Relaxed surfaces of MoS2 (C2/m)

Miller indices refer to the conventional cell with roughly a = 12.9 Å, b = 3.2 Å, c = 5.7 Å, beta = 112.4°. A slab's termination, or an adsorbate's site, needn't be the most stable one. Unless it was free, the lattice is the bulk crystal's, which may come from another functional.

A (100) slab (6 Mo and 12 S atoms), relaxed in r2SCAN+D4:
18
Lattice="3.2243 0 0 0 5.7216 0 0 0 29.7848" pbc="T T F"
S 0 1.491 7.314
S 1.612 4.37 7.71
Mo 1.612 0.848 8.95
Mo 0 3.105 9.098
S 0 5.305 10.306
S 1.612 2.463 10.721
S 1.612 4.733 13.194
S 0 1.888 13.605
Mo 0 4.094 14.821
Mo 1.612 0.626 14.963
S 1.612 2.833 16.18
S 0 5.709 16.591
S 0 2.258 19.064
S 1.612 5.137 19.479
Mo 1.612 1.616 20.687
Mo 0 3.873 20.835
S 0 0.35 22.075
S 1.612 3.23 22.47

A (11-1) slab (10 Mo and 20 S atoms), relaxed in r2SCAN+D4:
30
Lattice="6.5676 0 0 -2.9597 5.9065 0 0 0 27.5969" pbc="T T F"
S 4.402 1.952 6.855
S 1.086 2.035 7.088
Mo -0.71 2.891 8.395
Mo 2.962 2.858 8.403
S 1.139 4.406 8.956
S -2.153 4.644 9.061
S 2.682 1.376 10.098
S -0.622 1.602 10.179
Mo 4.03 3.181 10.946
Mo 1.286 3.064 11.171
S -0.568 4.448 11.893
S 2.695 4.847 11.91
S 1.103 1.45 12.881
S 4.387 1.831 12.911
Mo 2.499 3.239 13.642
Mo -0.238 3.102 13.954
S -2.127 4.51 14.686
S 1.157 4.89 14.715
S -0.435 1.493 15.687
S 2.829 1.892 15.704
Mo 0.974 3.276 16.426
Mo 4.799 3.16 16.651
S 2.883 4.739 17.418
S -0.421 4.965 17.499
S 4.413 1.697 18.536
S 1.121 1.935 18.641
Mo 2.97 3.449 19.202
Mo -0.701 3.483 19.194
S 1.175 4.306 20.509
S -2.142 4.389 20.742

A (31-1) slab (10 Mo and 20 S atoms), relaxed in r2SCAN+D4:
30
Lattice="6.5676 0 0 2.0249 6.6184 0 0 0 25.1009" pbc="T T F"
S 4.379 1.962 6.696
S 1.064 2.114 6.905
S 7.687 5.053 7.636
S 4.417 5.322 7.644
Mo 5.841 3.429 7.74
Mo 2.949 3.42 7.755
S 2.665 2.734 9.897
S 5.924 2.973 9.894
Mo 4.016 4.728 9.944
S 0.665 0.026 10.131
Mo 7.841 4.711 10.199
S 5.991 6.275 10.297
S 4.384 4.266 12.282
S 7.676 3.905 12.405
Mo 2.495 5.858 12.377
S 5.695 1.174 12.696
Mo 6.333 5.839 12.724
S 2.42 0.813 12.819
S 2.837 5.422 14.804
Mo 5.53 0.367 14.902
S 6.138 5.053 14.97
Mo 2.788 0.351 15.156
S 0.879 2.105 15.207
S 4.138 2.345 15.204
Mo 3.855 1.659 17.346
Mo 0.963 1.65 17.361
S 5.684 0.025 17.465
S 4.412 6.375 17.457
S 5.739 2.965 18.196
S 2.424 3.117 18.404

A (001) slab (6 Mo and 12 S atoms), relaxed in r2SCAN+D4:
18
Lattice="3.2243 0 0 1.6122 6.4068 0 0 0 28.2585" pbc="T T F"
S 1.612 2.437 6.767
Mo 3.224 3.683 7.921
S 1.612 5.436 7.877
S 3.224 3.093 10.093
S 1.612 0.313 10.383
Mo 1.612 4.964 10.45
Mo 3.224 5.796 12.555
S 1.612 4.058 12.666
S 3.224 1.136 13.167
S 3.224 5.531 15.091
S 1.612 2.61 15.592
Mo 3.224 0.872 15.704
Mo 1.612 1.704 17.808
S 1.612 6.354 17.875
S 3.224 3.575 18.165
Mo 3.224 2.985 20.337
S 1.612 1.232 20.382
S 1.612 4.231 21.492

A (111) slab (10 Mo and 20 S atoms), relaxed in r2SCAN+D4:
30
Lattice="6.5676 0 0 -1.3768 6.4615 0 0 0 27.9437" pbc="T T F"
S 2.82 0.629 7.165
S 6.069 0.616 7.405
Mo 1.374 0.701 8.954
Mo 4.277 0.723 8.967
S -0.287 5.082 9.825
S 2.986 5.234 10
S 6.118 1.816 10.154
S 2.83 1.989 10.342
Mo 1.062 6.324 11.394
Mo 4.892 6.137 11.542
S 4.713 3.947 12.413
S 1.431 4.275 12.592
S 4.411 0.614 12.789
S 1.115 0.983 12.968
Mo -0.464 5.255 13.859
Mo 3.373 4.995 14.085
S 3.17 2.806 14.976
S -0.125 3.175 15.155
S 1.478 5.975 15.351
S 4.763 6.304 15.53
Mo 4.584 4.114 16.402
Mo 1.847 3.926 16.55
S 1.455 1.8 17.602
S 4.735 1.973 17.79
S -0.077 5.017 17.944
S 3.195 5.168 18.119
Mo 0.009 3.066 18.977
Mo 2.912 3.088 18.99
S 4.784 3.173 20.539
S 1.465 3.16 20.779

A (10-1) slab (10 Mo and 20 S atoms), relaxed in r2SCAN+D4:
30
Lattice="3.2243 0 0 0 11.8308 0 0 0 28.1046" pbc="T T F"
S 0 7.846 7.045
S 0 1.612 7.21
Mo 1.612 2.62 8.643
Mo 1.612 8.475 8.622
S 0 4.303 9.127
S 0 10.068 9.334
S 1.612 0.992 10.283
S 1.612 7.028 10.342
Mo 0 2.638 10.923
Mo 0 8.578 11.476
S 1.612 3.974 12.16
S 1.612 10.191 12.193
S 0 1.344 13.081
S 0 6.803 13.079
Mo 1.612 8.415 13.738
Mo 1.612 2.696 14.366
S 0 4.308 15.026
S 0 9.767 15.023
S 1.612 0.92 15.911
S 1.612 7.138 15.944
Mo 0 2.533 16.629
Mo 0 8.473 17.181
S 1.612 4.083 17.763
S 1.612 10.119 17.821
S 0 1.043 18.771
S 0 6.808 18.978
Mo 1.612 2.637 19.483
Mo 1.612 8.492 19.462
S 0 9.499 20.895
S 0 3.265 21.059

A (112) slab (14 Mo and 28 S atoms), relaxed in r2SCAN+D4:
42
Lattice="6.6066 0 0 0.5818 8.6013 0 0 0 27.3761" pbc="T T F"
S 2.019 7.406 6.434
S 3.655 1.621 7.049
S 1.268 4.466 7.333
Mo 2.084 0.406 7.776
S 0.276 1.609 8.423
Mo 1.875 6.239 8.694
S 6.456 7.152 9.206
Mo 1.213 3.671 9.494
S 3.424 7.878 9.583
Mo 0.632 0.092 10.447
S 5.845 4.165 10.354
S 2.782 5.032 10.519
S 5.101 1.001 11.099
S 1.957 2.057 11.171
Mo 0.711 6.02 11.158
Mo 6.488 2.515 12.279
S 5.22 6.587 12.319
S 2.079 7.583 12.393
Mo 6.599 8.429 12.943
S 4.379 3.52 13.123
S 0.973 4.549 13.147
S 3.995 0.484 14.229
S 0.589 1.513 14.253
Mo 5.557 5.204 14.433
S 3.471 6.051 14.983
Mo 5.087 2.517 15.097
S 6.937 7.047 15.057
S 3.012 2.976 16.205
Mo 4.839 7.614 16.218
S 6.473 4.032 16.277
S 2.186 0.001 16.857
Mo 4.337 4.94 16.929
S 5.73 0.868 17.022
S 2.126 5.756 17.793
Mo 3.755 1.361 17.882
S 5.7 6.482 18.17
Mo 3.675 7.394 18.682
S 4.693 3.423 18.953
Mo 2.885 4.626 19.6
S 3.7 0.567 20.043
S 1.313 3.411 20.327
S 3.531 6.227 20.942

A (201) slab (10 Mo and 20 S atoms), relaxed in r2SCAN+D4:
30
Lattice="3.2243 0 0 1.6122 10.1126 0 0 0 30.5874" pbc="T T F"
S 3.224 0.154 7.109
S 1.612 7.117 7.747
Mo 3.224 8.788 8.059
S 1.612 2.606 8.587
Mo 3.224 1.106 9.534
S 3.224 9.426 10.207
S 3.224 4.702 10.57
Mo 1.612 2.87 10.94
S 3.224 1.421 11.912
S 1.612 7.157 11.961
Mo 3.224 5.694 12.911
S 1.612 3.886 13.249
S 3.224 9.255 13.966
Mo 1.612 7.432 14.347
S 3.224 1.69 15.295
S 3.224 5.957 15.292
Mo 1.612 0.215 16.24
S 1.612 8.505 16.621
S 1.612 3.761 17.339
Mo 3.224 1.953 17.676
S 1.612 0.49 18.626
S 3.224 6.226 18.675
Mo 1.612 4.777 19.648
S 3.224 2.945 20.017
S 1.612 8.333 20.38
Mo 3.224 6.541 21.053
S 1.612 5.041 22
Mo 1.612 8.971 22.528
S 1.612 0.53 22.841
S 3.224 7.493 23.478
